Relaxed structures: amorphous SiO2/HfO2 with an oxide layer of 75% Zr and 25% Ba

Each slab has the added oxide between SiO2 below and HfO2 above. Learned potentials melted, quenched and relaxed it. DFT then relaxed only its middle, for up to 12 steps.

A slab (Ba2Hf24O110Si24Zr6), relaxed in r2SCAN:
166
Lattice="10.5 0 0 0 10.5 0 0 0 29" pbc="T T F"
O 6.931 1.698 5.088
O 6.355 4.455 5.317
O 7.755 9.486 5.312
O 8.863 3.273 5.437
O 6.727 7.056 5.587
Si 7.271 3.165 5.732
O 9.401 7.14 5.675
Si 6.895 0.259 5.889
O 0.881 2.665 5.925
O 5.298 10.439 5.891
O 4.234 6.1 6.002
Si 8.002 7.991 5.974
Si 5.842 5.8 6.133
O 1.516 6.285 6.141
O 3.029 1.208 6.51
O 3.01 3.944 6.532
Si 10.006 3.238 6.574
Si 2.876 5.554 6.726
Si 10.464 6.344 6.681
Si 2.219 2.569 6.844
O 10.113 4.796 7.02
Si 4.367 0.51 7.095
O 10.15 10.101 7.129
O 7.133 3.147 7.344
O 7.339 0.576 7.448
O 8.03 8.326 7.558
O 6.109 5.636 7.72
O 9.803 2.257 7.892
Si 9.56 0.663 8.034
O 5.075 1.674 7.997
O 10.271 7.116 8.105
O 4.183 9.731 8.057
Si 6.678 1.872 8.215
O 2.779 5.827 8.325
O 1.797 2.549 8.424
Si 4.651 5.901 8.708
Si 8.895 7.682 8.763
O 4.806 7.444 9.089
Si 3.85 8.752 9.301
O 2.329 8.18 9.447
O 8.461 6.264 9.512
O 9.117 0.582 9.56
O 6.922 2.242 9.745
Si 1.158 3.084 9.831
O 10.363 4.088 9.805
O 4.761 4.819 9.896
O 9.276 8.59 10.065
Si 9.618 5.418 10.406
O 0.732 1.732 10.617
O 2.375 3.805 10.633
O 0.439 6.38 10.607
Si 1.697 7.377 10.716
O 4.196 9.528 10.662
Si 9.742 1.166 10.949
O 4.604 2.385 10.931
Si 3.947 3.846 10.926
Si 6.184 1.969 11.185
O 6.357 0.388 11.409
O 2.904 6.674 11.54
O 6.295 8.257 11.457
Si 9.97 8.844 11.524
O 8.851 2.286 11.595
O 1.085 8.588 11.637
O 8.667 5.206 11.709
Si 5.406 9.595 11.763
O 9.798 10.382 11.928
Zr 7.43 6.91 12.33
O 4.146 4.514 12.442
O 6.535 2.834 12.52
O 9.3 7.87 12.635
Si 3.414 5.941 12.911
O 4.793 9.867 13.203
Zr 8.694 3.285 13.312
O 10.383 4.271 13.466
O 6.748 5.62 13.66
O 4.43 6.888 13.664
O 2.163 5.596 13.839
O 7.278 8.081 14.013
Zr 5.671 3.86 14.249
Ba 2.726 8.833 14.172
O 9.295 1.65 14.32
Si 0.769 5.069 14.532
Zr 9.272 8.014 14.835
O 0.207 9.475 14.831
O 7.432 3.406 14.944
O 0.028 6.477 14.923
Ba 6.213 0.43 15.16
Zr 6.065 6.93 15.341
O 4.741 2.622 15.489
O 1.076 4.013 15.703
O 5.031 5.169 15.725
Zr 9.883 0.544 15.81
O 4.871 8.521 15.85
O 8.41 9.741 16.138
O 8.021 7.158 16.19
Hf 4.517 3.747 17.227
O 9.833 2.135 17.419
O 2.858 4.852 17.438
O 0.494 10.452 17.438
O 6.801 1.892 17.504
O 2.868 2.362 17.647
O 9.782 4.749 17.612
O 6.142 7.103 17.639
Hf 1.156 3.659 17.656
O 6.443 4.42 17.711
O 2.738 7.453 17.672
Hf 4.545 8.451 17.846
O 9.978 7.81 17.9
Hf 7.934 8.459 17.863
Hf 8.19 3.458 17.975
O 3.202 9.946 18.112
O 6.126 9.688 18.158
Hf 1.292 8.791 18.313
O 8.451 10.163 18.977
Hf 6.636 0.865 19.148
Hf 10.074 0.858 19.165
Hf 2.835 1.08 19.187
Hf 6.326 5.814 19.238
Hf 2.877 5.986 19.169
Hf 9.872 6.085 19.159
O 4.557 4.78 19.281
O 1.126 4.928 19.286
O 8.158 4.86 19.5
O 4.737 1.713 19.595
O 8.271 2.173 19.649
O 1.112 2.258 19.571
O 8.029 7.367 19.584
O 1.184 7.362 19.748
O 4.589 7.395 19.656
O 1.166 10.149 19.772
O 2.914 0.972 21.328
O 6.417 0.972 21.328
O 9.912 0.966 21.326
O 2.908 6.22 21.326
O 6.415 6.223 21.323
O 9.918 6.216 21.324
O 2.915 3.497 21.517
O 6.414 3.498 21.514
O 9.914 3.492 21.52
O 2.914 8.747 21.518
O 6.414 8.749 21.515
O 9.916 8.743 21.517
Hf 1.165 2.378 21.809
Hf 4.664 2.381 21.809
Hf 8.163 2.379 21.81
Hf 1.164 7.627 21.81
Hf 4.663 7.633 21.807
Hf 8.163 7.63 21.805
Hf 2.914 4.965 22.908
Hf 6.414 4.965 22.905
Hf 9.914 4.964 22.909
Hf 2.915 10.214 22.91
Hf 6.415 10.215 22.909
Hf 9.914 10.212 22.909
O 1.162 1.004 23.28
O 4.665 1.006 23.28
O 8.165 1.006 23.284
O 1.165 3.813 23.335
O 4.665 3.815 23.335
O 8.161 3.816 23.335
O 1.161 6.254 23.285
O 4.662 6.256 23.276
O 8.164 6.257 23.276
O 1.165 9.063 23.336
O 4.665 9.064 23.336
O 8.163 9.064 23.332

A slab (Ba2Hf24O110Si24Zr6), relaxed in r2SCAN:
166
Lattice="10.5 0 0 0 10.5 0 0 0 30" pbc="T T F"
O 0.493 5.216 5.442
O 2.573 7.153 5.63
O 10.473 7.84 5.885
O 10.097 2.412 6.045
Si 1.056 6.641 6.067
O 5.292 7.533 6.149
O 3.752 9.564 6.182
O 7.954 8.522 6.295
Si 0.107 3.94 6.434
O 7.368 5.939 6.51
Si 3.743 7.962 6.482
O 5.491 1.182 6.648
Si 6.806 7.455 6.765
Si 9.496 8.738 6.837
O 10.063 10.273 6.772
O 2.925 1.389 6.921
Si 4.159 0.345 7.074
O 1.523 3.655 7.138
O 8.011 1.134 7.182
Si 9.605 1.288 7.154
O 6.892 3.44 7.302
O 9.396 4.462 7.372
Si 7.82 4.749 7.535
Si 6.64 1.864 7.579
O 1.114 6.364 7.66
Si 2.595 2.684 7.811
O 3.295 7.754 8.046
O 3.906 3.559 8.131
O 6.683 7.696 8.377
O 9.544 8.254 8.398
O 10.08 1.79 8.648
O 5.128 5.672 8.599
O 4.412 10.347 8.61
Si 2.109 6.927 8.791
O 6.284 1.548 9.145
O 7.615 5.301 9.054
O 2.072 2.208 9.248
Si 4.027 4.717 9.252
Si 6.416 6.373 9.262
O 2.711 5.614 9.548
Si 0.533 2.352 9.832
Si 10.187 8.308 9.849
Si 5.155 0.53 9.889
O 1.204 7.691 9.89
O 10.394 3.781 10.3
O 10.314 9.83 10.274
O 4.755 4.251 10.616
O 6.592 6.761 10.819
O 9.237 7.559 10.894
O 5.451 9.8 10.934
O 4.609 1.592 10.963
O 0.508 1.529 11.215
O 8.007 2.863 11.191
Zr 6.01 2.95 11.512
Si 9.284 3.789 11.559
Si 8.026 6.731 11.592
Si 0.031 0.075 11.684
O 8.671 5.289 11.749
O 9.122 0.039 12.46
O 1.251 9.865 12.48
Si 5.25 10.107 12.556
O 6.539 0.617 12.912
O 10.118 3.577 12.906
O 7.789 7.369 13.031
O 3.771 0.071 13.076
Ba 0.916 6.245 13.126
O 5.559 8.695 13.313
O 6.088 3.361 13.364
Si 8.05 0.433 13.627
Si 2.228 10.453 13.678
Si 6.876 8.193 14.082
O 1.481 1.227 14.368
O 8.643 1.587 14.519
O 2.919 6.583 14.541
O 7.846 9.507 14.496
Zr 10.372 2.826 14.851
O 4.066 3.529 14.905
O 2.176 9.396 14.891
Si 5.663 3.3 14.952
O 1.117 4.516 15.127
O 10.133 7.086 15.196
O 6.938 7.426 15.476
O 5.891 1.812 15.629
O 6.452 4.402 15.8
O 9.249 4.082 15.932
Zr 3.027 4.893 15.863
Zr 3.313 7.909 16.015
O 4.817 9.274 15.987
Hf 8.89 8.188 16.138
Zr 1.238 0.236 16.537
O 0.197 1.922 16.625
Hf 10.366 5.534 16.655
O 4.477 6.254 16.66
O 10.027 9.667 16.659
Zr 4.877 0.537 16.811
O 1.826 6.387 16.982
O 3.074 1.303 17.157
Hf 6.432 5.971 17.205
O 8.669 6.598 17.321
O 2.415 9.144 17.377
Ba 7.979 2.446 17.536
O 2.569 4.004 17.635
O 6.168 0.592 18.303
O 6.267 4.463 18.517
O 0.208 4.728 18.524
O 6.173 7.485 18.476
O 1.257 0.554 18.817
Hf 2.47 2.454 18.94
Hf 2.108 5.755 19.02
O 0.787 7.59 19.043
Hf 2.293 9.043 19.343
O 3.395 7.276 19.515
O 4.194 2.038 19.664
O 9.272 2.435 19.895
O 3.377 4.436 19.898
O 4.097 9.71 19.894
O 9.203 9.61 19.971
Hf 5.567 0.613 20.244
Hf 5.3 4.082 20.245
Hf 5.317 7.764 20.188
Hf 10.315 0.745 20.311
Hf 9.992 4.353 20.394
O 8.948 6.016 20.39
Hf 9.912 7.786 20.417
O 1.262 2.46 20.67
O 6.434 2.426 20.804
O 1.086 5.712 20.809
O 5.982 5.927 20.821
O 6.461 9.361 20.824
O 1.088 9.446 20.894
O 5.181 0.669 22.442
O 10.431 0.666 22.438
O 5.181 4.173 22.445
O 10.432 4.167 22.434
O 5.18 7.669 22.445
O 10.43 7.666 22.435
O 2.461 0.665 22.642
O 7.71 0.665 22.629
O 2.462 4.164 22.639
O 7.711 4.165 22.63
O 2.461 7.667 22.64
O 7.707 7.663 22.637
Hf 1.348 2.415 22.924
Hf 6.596 2.415 22.92
Hf 1.348 5.915 22.92
Hf 6.594 5.913 22.928
Hf 1.347 9.415 22.923
Hf 6.596 9.415 22.922
Hf 3.935 0.665 24.03
Hf 9.182 0.663 24.02
Hf 3.933 4.165 24.031
Hf 9.184 4.163 24.019
Hf 3.933 7.665 24.032
Hf 9.185 7.662 24.021
O 5.231 2.419 24.396
O 8.037 2.413 24.443
O 10.479 2.418 24.394
O 5.23 5.916 24.406
O 8.038 5.911 24.449
O 10.48 5.913 24.392
O 5.232 9.418 24.401
O 8.039 9.416 24.444
O 10.48 9.412 24.395
O 2.788 2.416 24.456
O 2.788 5.916 24.451
O 2.789 9.416 24.455

A slab (Ba2Hf24O110Si24Zr6), relaxed in r2SCAN:
166
Lattice="10.5 0 0 0 10.5 0 0 0 29" pbc="T T F"
O 1.396 0.926 5.203
O 4.021 1.155 5.245
O 2.792 8.955 5.25
O 6.609 2.054 5.399
O 0.823 3.657 5.509
Si 2.76 0.124 5.664
O 9.337 1.757 5.651
O 4.261 6.503 5.7
O 4.731 3.863 5.774
Si 0.438 2.083 5.893
Si 5.057 2.26 5.931
O 1.676 6.366 6.098
Si 2.963 7.455 6.081
O 9.622 5.495 6.31
Si 7.914 2.068 6.404
Si 0.707 5.04 6.447
Si 5.08 5.308 6.498
O 6.716 5.609 6.511
O 8.079 3.522 7.108
Si 8.201 5.135 7.08
O 2.84 0.066 7.283
O 0.707 1.94 7.475
O 5.08 1.998 7.544
O 7.493 1.018 7.594
O 3.342 8.028 7.558
O 5.368 9.921 7.857
O 1.086 4.467 7.959
O 4.499 5.243 8.028
Si 3.788 9.513 8.051
Si 6.01 0.874 8.273
O 8.447 5.785 8.537
Si 0.792 3.009 8.678
O 7.17 8.178 9.259
O 9.845 2.969 9.386
Si 8.381 7.066 9.514
Si 4.462 5.416 9.638
O 3.407 9.601 9.674
O 6.348 0.898 9.838
O 1.916 2.715 9.752
O 9.76 7.85 9.805
O 5.01 6.906 9.905
O 3 5.347 10.346
O 5.431 4.368 10.468
Si 6.326 7.536 10.549
O 0.898 9.763 10.517
O 8.73 10.132 10.75
Si 9.472 2.988 10.934
O 7.633 6.552 10.875
Si 9.976 9.076 10.872
Si 7.463 0.654 11.002
Si 2.46 9.943 10.952
O 8.194 2.095 11.289
Si 1.865 2.365 11.327
O 2.68 0.999 11.404
O 9.255 4.512 11.381
O 0.237 2.277 11.777
O 5.95 8.18 11.948
Si 2.812 5.14 11.973
Si 5.554 4.311 12.116
O 2.508 3.529 12.184
O 6.608 0.269 12.277
O 10.083 8.496 12.379
O 2.747 9.242 12.417
O 4.338 5.283 12.645
O 5.454 2.838 12.712
O 6.916 4.976 12.691
Si 8.532 4.872 12.798
O 1.813 6.024 12.785
O 9.066 6.282 13.427
O 1.088 0.449 13.664
Zr 5.834 1.248 13.82
O 8.976 3.684 13.788
Si 9.584 7.801 13.751
Si 2.447 10.109 13.801
Zr 6.417 7.824 13.865
Zr 9.931 1.744 14.011
O 3.794 0.446 14.283
O 8.292 8.652 14.274
O 7.815 1.376 14.457
O 6.119 9.748 14.649
O 0.663 2.814 14.991
O 0.129 7.735 14.991
O 4.753 7.758 15.022
Ba 2.6 6.296 15.08
O 6.804 6.321 15.145
O 2.356 9.216 15.213
O 9.732 0.335 15.527
O 3.856 3.21 15.508
Hf 7.726 10.353 15.926
O 5.762 1.239 16.047
Zr 4.478 9.662 16.02
Ba 9.244 5.038 16.089
Hf 2.158 2.415 16.279
Zr 0.399 9.413 16.337
Hf 5.808 6.904 16.804
Zr 5.274 3.041 16.991
O 6.403 8.946 17.05
O 8.972 9.028 17.084
O 1.31 0.699 17.184
O 1.181 3.76 17.275
O 3.942 7.996 17.266
O 4.735 5.193 17.386
O 7.394 3.452 17.574
O 7.601 6.376 17.581
O 7.771 0.597 17.934
O 3.56 2.597 17.877
O 4.096 10.452 17.924
O 0.793 8.892 18.283
O 0.414 5.828 18.431
Hf 7.861 9.137 18.82
O 9.897 2.118 19.013
Hf 7.754 2.216 19.03
O 5.711 2.108 19.115
O 5.572 7.146 19.109
Hf 4.167 8.74 19.118
Hf 0.669 0.485 19.204
Hf 0.697 3.793 19.155
Hf 4.136 5.63 19.331
Hf 3.85 1.327 19.401
Hf 7.678 5.793 19.412
Hf 0.622 7.325 19.531
O 1.912 2.055 19.614
O 2.766 7.248 19.568
O 8.93 7.472 19.604
O 9.166 4.465 19.82
O 5.939 9.653 19.845
O 2.471 4.589 19.887
O 5.933 4.733 19.903
O 2.574 10.041 19.904
O 9.404 10.035 19.863
O 0.639 0.743 21.495
O 4.149 0.743 21.497
O 7.638 0.743 21.498
O 0.643 5.994 21.494
O 4.147 5.991 21.496
O 7.641 5.993 21.496
O 0.643 3.463 21.684
O 4.145 3.462 21.686
O 7.647 3.463 21.688
O 0.639 8.714 21.698
O 4.142 8.713 21.695
O 7.637 8.712 21.697
Hf 2.394 4.577 21.973
Hf 5.895 4.58 21.973
Hf 9.394 4.577 21.974
Hf 2.39 9.825 21.979
Hf 5.89 9.83 21.984
Hf 9.387 9.826 21.981
Hf 0.641 1.99 23.078
Hf 4.143 1.991 23.079
Hf 7.643 1.991 23.081
Hf 0.639 7.237 23.084
Hf 4.141 7.237 23.084
Hf 7.637 7.237 23.085
O 2.391 0.691 23.451
O 5.891 0.695 23.46
O 9.388 0.691 23.454
O 2.392 3.133 23.497
O 5.893 3.137 23.499
O 9.395 3.135 23.503
O 2.39 5.938 23.451
O 5.892 5.94 23.454
O 9.391 5.94 23.453
O 2.39 8.38 23.507
O 5.888 8.384 23.513
O 9.387 8.381 23.509

A slab (Ba2Hf24O110Si24Zr6), relaxed in r2SCAN:
166
Lattice="10.5 0 0 0 10.5 0 0 0 29" pbc="T T F"
O 1.267 0.123 5.11
O 0.49 7.967 5.215
O 6.557 0.323 5.305
O 2.345 2.781 5.282
O 3.813 0.568 5.422
O 9.202 10.196 5.351
O 9.549 5.747 5.603
Si 2.338 1.19 5.74
O 5.148 8.707 5.711
Si 0.176 9.542 5.682
O 1.743 5.409 5.768
O 7.135 4.186 5.928
O 4.388 4.452 5.995
Si 0.481 6.482 6.001
O 7.004 6.656 6.024
Si 5.132 10.328 5.968
Si 2.765 4.144 6.137
Si 7.849 10.387 6.236
Si 8.097 5.47 6.304
Si 6.256 7.944 6.643
Si 5.749 4.013 6.819
O 7.51 8.94 6.906
O 1.971 1.234 7.323
O 0.181 9.492 7.297
O 5.652 2.505 7.373
O 7.8 0.941 7.497
O 5.297 0.058 7.593
O 0.517 6.892 7.575
O 2.685 3.723 7.708
O 8.501 5.274 7.879
O 5.387 7.601 7.973
Si 6.307 1.23 8.145
O 5.978 4.854 8.209
Si 0.326 8.301 8.365
Si 2.272 2.344 8.453
Si 7.334 5.263 9
O 1.644 8.464 9.318
O 0.916 2.191 9.378
O 9.577 8.112 9.387
O 3.498 2.11 9.523
Si 5.99 7.922 9.482
O 7.072 6.736 9.641
O 6.315 1.435 9.716
O 6.715 9.376 9.735
O 7.878 4.338 10.21
Si 6.479 0.179 10.717
O 4.914 7.849 10.693
Si 0.597 1.833 10.934
O 2.707 4.164 10.929
Si 1.85 8.098 10.889
Si 3.324 2.673 11.047
Si 9.464 7.82 10.991
O 2.497 6.662 11.206
O 10.233 0.498 11.283
O 8.935 6.379 11.429
O 2.822 9.216 11.541
O 5.101 10.378 11.51
O 10.339 3.082 11.565
O 0.429 8.079 11.631
O 2.085 1.718 11.661
Si 7.986 5.087 11.662
O 8.55 8.914 11.709
O 7.61 0.688 11.754
Si 4.415 8.913 11.82
O 4.49 2.68 12.14
O 6.452 5.204 12.119
Si 2.429 5.298 12.056
Si 8.975 10.41 12.184
O 0.972 5.079 12.734
Si 10.324 3.938 12.949
O 8.736 4.37 12.922
O 3.571 5.234 13.222
Zr 5.309 4.283 13.434
O 4.576 8.711 13.379
Ba 3.328 0.695 13.765
O 9.237 10.369 13.754
O 0.126 2.999 14.21
O 5.437 2.633 14.707
O 6.305 5.407 14.832
O 9.948 5.758 14.893
Zr 8.146 5.728 15.631
Ba 5.06 7.711 15.592
O 0.094 8.27 15.744
Zr 9.472 9.842 15.698
O 0.248 0.832 15.99
Zr 0.032 2.81 16.196
Zr 0.803 6.442 16.229
O 7.83 7.662 16.209
O 4.149 0.526 16.252
O 2.615 7.284 16.339
O 7.589 0.598 16.364
Zr 5.776 1.705 16.352
O 8.581 3.845 16.362
O 1.487 4.208 16.496
O 9.527 6.034 17.695
O 4.311 2.61 17.776
O 9.371 9.47 17.915
Hf 3.038 0.47 18.044
O 1.707 2.159 18.034
O 4.112 5.783 18.015
O 6.993 5.758 18.033
O 4.213 9.125 18.001
O 9.473 2.292 18.091
O 6.843 2.379 18.122
O 1.708 9.398 18.132
Hf 2.822 4.113 18.238
O 1.553 5.963 18.234
Hf 8.116 7.671 18.275
O 6.882 9.355 18.256
Hf 8.188 4.052 18.39
Hf 2.921 7.586 18.401
Hf 8.115 0.581 18.458
O 4.358 0.629 19.554
Hf 0.383 2.249 19.631
Hf 5.423 2.426 19.65
Hf 5.487 5.795 19.568
Hf 5.463 9.271 19.634
Hf 0.304 9.404 19.593
Hf 0.176 5.94 19.66
O 9.588 7.658 19.736
O 9.623 4.19 19.76
O 9.613 0.571 19.892
O 4.295 4.081 19.868
O 4.365 7.505 19.905
O 1.646 4.027 19.961
O 6.864 4.065 20.047
O 6.878 7.516 20.003
O 1.647 0.591 20.08
O 6.848 0.652 20.086
O 1.613 7.645 20.089
O 0.485 2.339 21.729
O 5.731 2.345 21.735
O 0.476 5.843 21.733
O 5.728 5.839 21.72
O 0.478 9.333 21.735
O 5.731 9.334 21.728
O 3.009 2.337 21.928
O 8.257 2.341 21.923
O 3.002 5.838 21.921
O 8.255 5.841 21.932
O 3.006 9.337 21.923
O 8.256 9.342 21.936
Hf 1.893 0.587 22.214
Hf 7.144 0.591 22.218
Hf 1.892 4.088 22.212
Hf 7.141 4.091 22.213
Hf 1.888 7.588 22.217
Hf 7.143 7.59 22.213
Hf 4.477 2.338 23.317
Hf 9.728 2.341 23.312
Hf 4.479 5.838 23.305
Hf 9.726 5.84 23.32
Hf 4.477 9.335 23.31
Hf 9.729 9.339 23.322
O 0.522 0.59 23.685
O 3.331 0.586 23.741
O 5.77 0.588 23.686
O 8.582 0.597 23.746
O 0.521 4.091 23.685
O 3.33 4.09 23.738
O 5.771 4.095 23.685
O 8.579 4.089 23.742
O 0.52 7.59 23.695
O 3.33 7.588 23.737
O 5.77 7.585 23.681
O 8.579 7.591 23.747

A slab (Ba2Hf24O110Si24Zr6), relaxed in r2SCAN:
166
Lattice="10.5 0 0 0 10.5 0 0 0 30" pbc="T T F"
O 7.506 3.908 5.498
O 5.923 6.235 5.688
O 10.264 2.8 5.775
Si 8.931 3.667 6.284
O 4.933 3.802 6.331
Si 6.281 4.722 6.259
O 3.517 6.931 6.317
O 5.306 8.948 6.33
O 1.143 0.468 6.406
O 2.437 2.69 6.412
O 4.754 1.205 6.623
O 9.44 5.187 6.594
Si 5.055 7.336 6.553
Si 0.943 2.064 6.691
O 1.452 8.335 6.812
Si 3.985 2.627 6.96
O 1.377 5.684 7.137
Si 2.263 7.018 7.32
Si 4.836 10.209 7.288
Si 1.723 9.815 7.39
O 8.547 2.899 7.667
O 6.855 5.044 7.748
O 3.308 9.922 7.716
Si 10.419 5.594 7.815
O 5.298 7.05 8.141
O 0.447 2.175 8.26
O 3.798 2.827 8.565
O 10.167 6.987 8.592
O 5.816 10.239 8.594
Si 6.586 6.3 8.733
Si 9.658 3 8.845
O 7.691 7.498 8.798
O 1.031 9.946 8.812
O 2.628 7.058 8.9
O 10.247 4.505 8.998
Si 9.06 7.467 9.678
Si 5.484 0.429 10.037
O 5.877 2.051 10.036
Si 4.265 2.434 10.048
O 6.428 5.571 10.174
O 3.881 0.831 10.316
O 9.303 2.372 10.261
O 9.637 8.85 10.264
Si 0.607 9.563 10.3
Si 2.697 7.3 10.483
O 1.662 8.486 10.924
O 8.731 6.525 10.977
O 4.183 7.648 11.047
O 3.67 3.474 11.12
O 2.295 5.853 11.111
O 0.483 0.415 11.217
O 6.102 10.037 11.209
Si 9.678 1.411 11.523
Si 7.337 5.803 11.504
O 8.471 0.366 11.639
Si 3.161 4.777 11.964
O 6.545 7.006 12.316
Si 7.069 0.142 12.383
Si 4.914 7.105 12.418
O 7.594 4.563 12.467
O 4.426 5.557 12.59
O 9.912 2.258 12.854
O 6.462 1.5 13.034
O 2.194 4.226 13.127
O 10.161 5.09 13.092
O 4.513 8.053 13.619
O 7.228 9.713 13.685
Ba 2.02 1.415 13.937
Zr 8.781 3.75 13.911
Si 0.972 4.942 14
Ba 8.942 7.595 13.952
O 1.286 6.345 14.72
Zr 6.396 0.811 14.945
O 2.322 8.897 14.917
Si 3.936 8.771 14.962
O 0.616 3.778 15.101
O 4.63 10.237 15.063
O 8.66 5.276 15.26
O 0.384 0.482 15.44
O 7.922 2.426 15.361
O 5.051 2.281 15.776
O 6.014 4.881 15.84
O 3.342 4.35 15.87
Si 4.841 3.877 16.227
O 4.199 7.801 16.24
Zr 1.393 7.65 16.313
O 7.637 10.475 16.34
O 9.937 8.067 16.352
O 2.401 1.983 16.656
O 7.16 7.529 16.705
Hf 1.65 3.95 16.91
Zr 7.624 5.529 16.913
Hf 0.884 0.684 17.207
Zr 8.155 1.855 17.362
Hf 8.4 8.939 17.487
O 10.302 2.9 17.632
O 1.723 5.942 17.593
O 1.602 9.262 17.651
Zr 4.193 1.454 17.762
O 4.846 3.599 17.858
Hf 5.265 7.861 17.926
O 9.523 0.285 18
O 7.606 3.785 17.996
O 4.353 9.944 18.108
O 6.31 1.277 18.151
O 6.034 6.003 18.543
O 9.273 5.751 18.575
O 6.646 9.058 18.709
O 2.369 0.856 18.916
O 2.275 3.741 18.913
O 3.637 7.422 19.109
O 9.243 8.557 19.293
O 8.46 2.032 19.514
Hf 9.502 3.741 19.474
Hf 5.922 4.306 19.499
Hf 2.51 9.211 19.501
Hf 2.454 5.778 19.632
Hf 5.888 0.165 19.848
O 4.487 1.933 19.827
O 1.252 7.459 19.926
Hf 9.557 0.432 20.097
Hf 9.867 6.888 20.096
O 0.382 2.222 20.262
Hf 2.39 2.255 20.316
O 4.156 4.8 20.439
O 0.545 4.995 20.436
O 7.752 4.512 20.481
O 0.835 9.998 20.524
O 4.189 9.8 20.571
O 7.724 10.271 20.601
O 2.468 0.871 22.134
O 5.969 0.875 22.134
O 9.469 0.87 22.135
O 2.467 6.118 22.118
O 5.965 6.122 22.117
O 9.471 6.119 22.121
O 2.468 3.589 22.319
O 5.97 3.593 22.321
O 9.472 3.589 22.317
O 2.467 8.844 22.326
O 5.97 8.847 22.329
O 9.468 8.843 22.325
Hf 0.72 4.705 22.6
Hf 4.218 4.705 22.6
Hf 7.722 4.705 22.598
Hf 0.718 9.957 22.617
Hf 4.218 9.957 22.616
Hf 7.72 9.959 22.619
Hf 2.469 2.12 23.716
Hf 5.97 2.123 23.716
Hf 9.471 2.123 23.716
Hf 2.467 7.364 23.707
Hf 5.968 7.365 23.707
Hf 9.468 7.367 23.709
O 0.722 0.824 24.093
O 4.22 0.823 24.092
O 7.72 0.825 24.093
O 0.719 3.267 24.135
O 4.218 3.266 24.133
O 7.722 3.268 24.131
O 0.722 6.069 24.077
O 4.217 6.068 24.075
O 7.717 6.07 24.071
O 0.716 8.511 24.139
O 4.216 8.509 24.137
O 7.719 8.511 24.14
